Relaxed structures from a DFT study of SiMe3(NMe2) adsorbed on bare Si(100), with buckled dimers (p(2×2))

They can include metastable forms and reference structures, such as a clean host or a free molecule. Learned potentials proposed many of the starting structures, and made any amorphous part.

A slab (C5H31NSi57), relaxed in r2SCAN+rVV10 with the first 32 atoms held:
94
Lattice="10.8715 0 0 0 10.8715 0 0 0 30" pbc="T T F"
H 0.814 0.797 5.007
H 6.227 0.815 5
H 1.92 1.904 5.007
H 7.338 1.927 5
H 3.515 3.532 5.007
H 8.969 3.509 5
H 4.622 4.638 5.007
H 10.08 4.62 5
H 6.25 6.233 5.007
H 0.791 6.251 5
H 7.356 7.339 5.007
H 1.903 7.362 5
H 3.533 8.945 5
H 8.951 8.968 5.007
H 4.644 10.056 5
H 10.057 10.074 5.007
Si 0 0 5.929
Si 5.436 0 5.929
Si 2.718 2.718 5.929
Si 8.154 2.718 5.929
Si 0 5.436 5.929
Si 5.436 5.436 5.929
Si 2.718 8.154 5.929
Si 8.154 8.154 5.929
Si 4.077 1.359 7.287
Si 9.513 1.359 7.287
Si 1.359 4.077 7.287
Si 6.795 4.077 7.287
Si 4.077 6.795 7.287
Si 9.513 6.795 7.287
Si 1.359 9.513 7.287
Si 6.795 9.513 7.287
Si 8.142 0.013 8.637
Si 5.48 2.675 8.636
Si 10.827 2.764 8.646
Si 2.712 5.442 8.646
Si 8.164 5.428 8.649
Si 0.054 8.101 8.637
Si 5.391 8.197 8.645
Si 2.725 10.864 8.649
Si 1.347 1.396 9.916
Si 4.106 4.053 9.905
Si 6.764 6.808 9.912
Si 9.54 9.49 9.877
Si 6.813 1.344 10.085
Si 9.496 4.102 10.105
Si 1.385 6.769 10.101
Si 4.05 9.529 10.101
Si 2.72 2.739 11.244
Si 5.428 5.434 11.244
Si 8.165 8.158 11.203
Si 10.869 10.864 11.208
Si 5.426 0.018 11.487
Si 8.136 2.729 11.497
Si 0.019 5.428 11.52
Si 2.726 8.136 11.517
Si 9.645 1.36 12.723
Si 9.513 6.947 12.737
Si 6.799 9.387 12.712
Si 1.197 9.5 12.741
Si 4.08 1.518 12.761
Si 1.427 3.955 12.777
Si 6.625 4.061 12.778
Si 4.215 6.738 12.764
Si 2.031 0.681 13.455
Si 7.46 6.116 13.459
Si 8.837 10.19 13.47
Si 3.286 4.891 13.944
Si 0.454 2.24 14.13
Si 5.915 7.717 14.126
Si 4.986 3.143 14.245
Si 10.396 8.614 14.203
H 2.242 7.487 14.853
H 0.629 5.687 15.038
N 2.64 5.584 15.71
C 2.738 7.077 15.734
H 3.781 7.392 15.735
H 1.036 4.182 15.885
C 1.189 5.259 15.872
H 5.873 4.696 16.301
H 3.002 2.606 16.376
H 2.225 7.457 16.619
H 0.818 5.706 16.796
H 5.546 6.344 16.857
C 5.358 5.287 17.059
Si 3.548 4.906 17.189
C 3.089 3.111 17.339
H 3.868 2.59 17.902
H 2.144 2.99 17.874
H 5.808 5.051 18.029
C 2.905 5.828 18.683
H 3.227 6.87 18.706
H 1.821 5.795 18.802
H 3.335 5.34 19.564

A slab (C5H31NSi57), relaxed in r2SCAN+rVV10 with the first 32 atoms held:
94
Lattice="10.8715 0 0 0 10.8715 0 0 0 30" pbc="T T F"
H 0.814 0.797 5.007
H 6.227 0.815 5
H 1.92 1.904 5.007
H 7.338 1.927 5
H 3.515 3.532 5.007
H 8.969 3.509 5
H 4.622 4.638 5.007
H 10.08 4.62 5
H 6.25 6.233 5.007
H 0.791 6.251 5
H 7.356 7.339 5.007
H 1.903 7.362 5
H 3.533 8.945 5
H 8.951 8.968 5.007
H 4.644 10.056 5
H 10.057 10.074 5.007
Si 0 0 5.929
Si 5.436 0 5.929
Si 2.718 2.718 5.929
Si 8.154 2.718 5.929
Si 0 5.436 5.929
Si 5.436 5.436 5.929
Si 2.718 8.154 5.929
Si 8.154 8.154 5.929
Si 4.077 1.359 7.287
Si 9.513 1.359 7.287
Si 1.359 4.077 7.287
Si 6.795 4.077 7.287
Si 4.077 6.795 7.287
Si 9.513 6.795 7.287
Si 1.359 9.513 7.287
Si 6.795 9.513 7.287
Si 8.141 0.013 8.635
Si 5.479 2.677 8.633
Si 10.829 2.764 8.647
Si 2.713 5.442 8.646
Si 0.057 8.099 8.635
Si 5.39 8.196 8.649
Si 2.726 10.859 8.649
Si 8.16 5.431 8.652
Si 1.348 1.389 9.912
Si 4.106 4.053 9.905
Si 6.754 6.804 9.925
Si 9.539 9.487 9.869
Si 6.809 1.345 10.08
Si 9.5 4.109 10.104
Si 1.388 6.77 10.103
Si 4.047 9.524 10.107
Si 2.73 2.723 11.238
Si 8.17 8.156 11.199
Si 10.866 10.86 11.2
Si 5.41 5.433 11.265
Si 5.418 0.023 11.484
Si 8.131 2.737 11.483
Si 0.027 5.431 11.522
Si 2.721 8.134 11.535
Si 9.635 1.365 12.699
Si 9.528 6.96 12.739
Si 6.796 9.393 12.693
Si 1.194 9.513 12.746
Si 4.094 1.526 12.777
Si 1.442 3.944 12.76
Si 6.628 4.059 12.778
Si 4.193 6.727 12.811
Si 7.476 6.118 13.438
Si 2.029 0.697 13.453
Si 8.825 10.207 13.455
Si 3.307 4.83 13.963
Si 0.431 2.248 14.107
Si 5.94 7.713 14.098
Si 10.384 8.646 14.204
Si 5.027 3.13 14.279
H 1.203 6.598 14.903
H 3.171 8.221 15.053
H 0.562 4.962 15.193
C 1.198 5.754 15.59
N 2.591 5.238 15.766
H 2.019 3.196 15.943
H 5.673 5.48 16.061
C 3.135 8.16 16.14
C 2.526 3.956 16.539
H 0.79 6.083 16.549
H 2.14 8.482 16.463
H 3.869 8.874 16.523
H 3.535 3.616 16.769
Si 3.501 6.472 16.824
C 5.253 5.876 16.984
H 5.893 6.703 17.3
H 1.954 4.114 17.454
H 5.305 5.092 17.744
C 2.75 6.413 18.536
H 1.677 6.606 18.56
H 2.952 5.484 19.068
H 3.226 7.219 19.105

A slab (C5H31NSi57), relaxed in r2SCAN+rVV10 with the first 32 atoms held:
94
Lattice="10.8715 0 0 0 10.8715 0 0 0 30" pbc="T T F"
H 0.814 0.797 5.007
H 6.227 0.815 5
H 1.92 1.904 5.007
H 7.338 1.927 5
H 3.515 3.532 5.007
H 8.969 3.509 5
H 4.622 4.638 5.007
H 10.08 4.62 5
H 6.25 6.233 5.007
H 0.791 6.251 5
H 7.356 7.339 5.007
H 1.903 7.362 5
H 3.533 8.945 5
H 8.951 8.968 5.007
H 4.644 10.056 5
H 10.057 10.074 5.007
Si 0 0 5.929
Si 5.436 0 5.929
Si 2.718 2.718 5.929
Si 8.154 2.718 5.929
Si 0 5.436 5.929
Si 5.436 5.436 5.929
Si 2.718 8.154 5.929
Si 8.154 8.154 5.929
Si 4.077 1.359 7.287
Si 9.513 1.359 7.287
Si 1.359 4.077 7.287
Si 6.795 4.077 7.287
Si 4.077 6.795 7.287
Si 9.513 6.795 7.287
Si 1.359 9.513 7.287
Si 6.795 9.513 7.287
Si 8.14 0.014 8.632
Si 5.473 2.681 8.64
Si 10.831 2.766 8.638
Si 0.054 8.1 8.643
Si 5.388 8.194 8.638
Si 2.711 5.443 8.652
Si 8.165 5.429 8.652
Si 2.725 10.861 8.652
Si 1.349 1.404 9.909
Si 4.099 4.055 9.922
Si 6.751 6.805 9.909
Si 9.533 9.493 9.875
Si 6.811 1.343 10.079
Si 9.519 4.112 10.098
Si 1.387 6.767 10.116
Si 4.043 9.506 10.098
Si 10.864 0.006 11.192
Si 8.148 8.162 11.192
Si 2.706 2.743 11.261
Si 5.412 5.448 11.262
Si 8.157 2.737 11.462
Si 0.034 5.426 11.547
Si 2.729 8.12 11.547
Si 5.418 10.868 11.461
Si 9.65 1.382 12.701
Si 4.084 1.485 12.736
Si 6.67 4.071 12.737
Si 9.499 6.959 12.722
Si 6.773 9.377 12.702
Si 1.196 9.527 12.721
Si 1.441 3.951 12.842
Si 4.206 6.715 12.842
Si 8.799 10.228 13.421
Si 2.027 0.696 13.471
Si 7.458 6.128 13.473
Si 3.369 4.787 13.999
Si 10.353 8.674 14.13
Si 0.426 2.241 14.163
Si 5.084 3.069 14.164
Si 5.913 7.731 14.166
H 2.547 8.025 14.849
H 0.135 5.619 14.854
C 0.201 5.72 15.938
C 2.447 7.962 15.934
N 3.107 5.054 15.96
H 1.768 3.398 16.153
H 4.765 6.389 16.15
H 10.316 6.45 16.238
H 1.718 8.719 16.233
H 3.495 2.997 16.281
H 5.164 4.662 16.276
H 10.816 4.755 16.381
H 3.413 8.219 16.374
C 2.729 3.729 16.547
C 4.434 5.429 16.544
Si 1.856 6.309 16.522
H 2.681 3.815 17.635
H 4.35 5.476 17.632
C 1.843 6.324 18.39
H 1.106 7.077 18.685
H 1.525 5.38 18.834
H 2.793 6.62 18.835
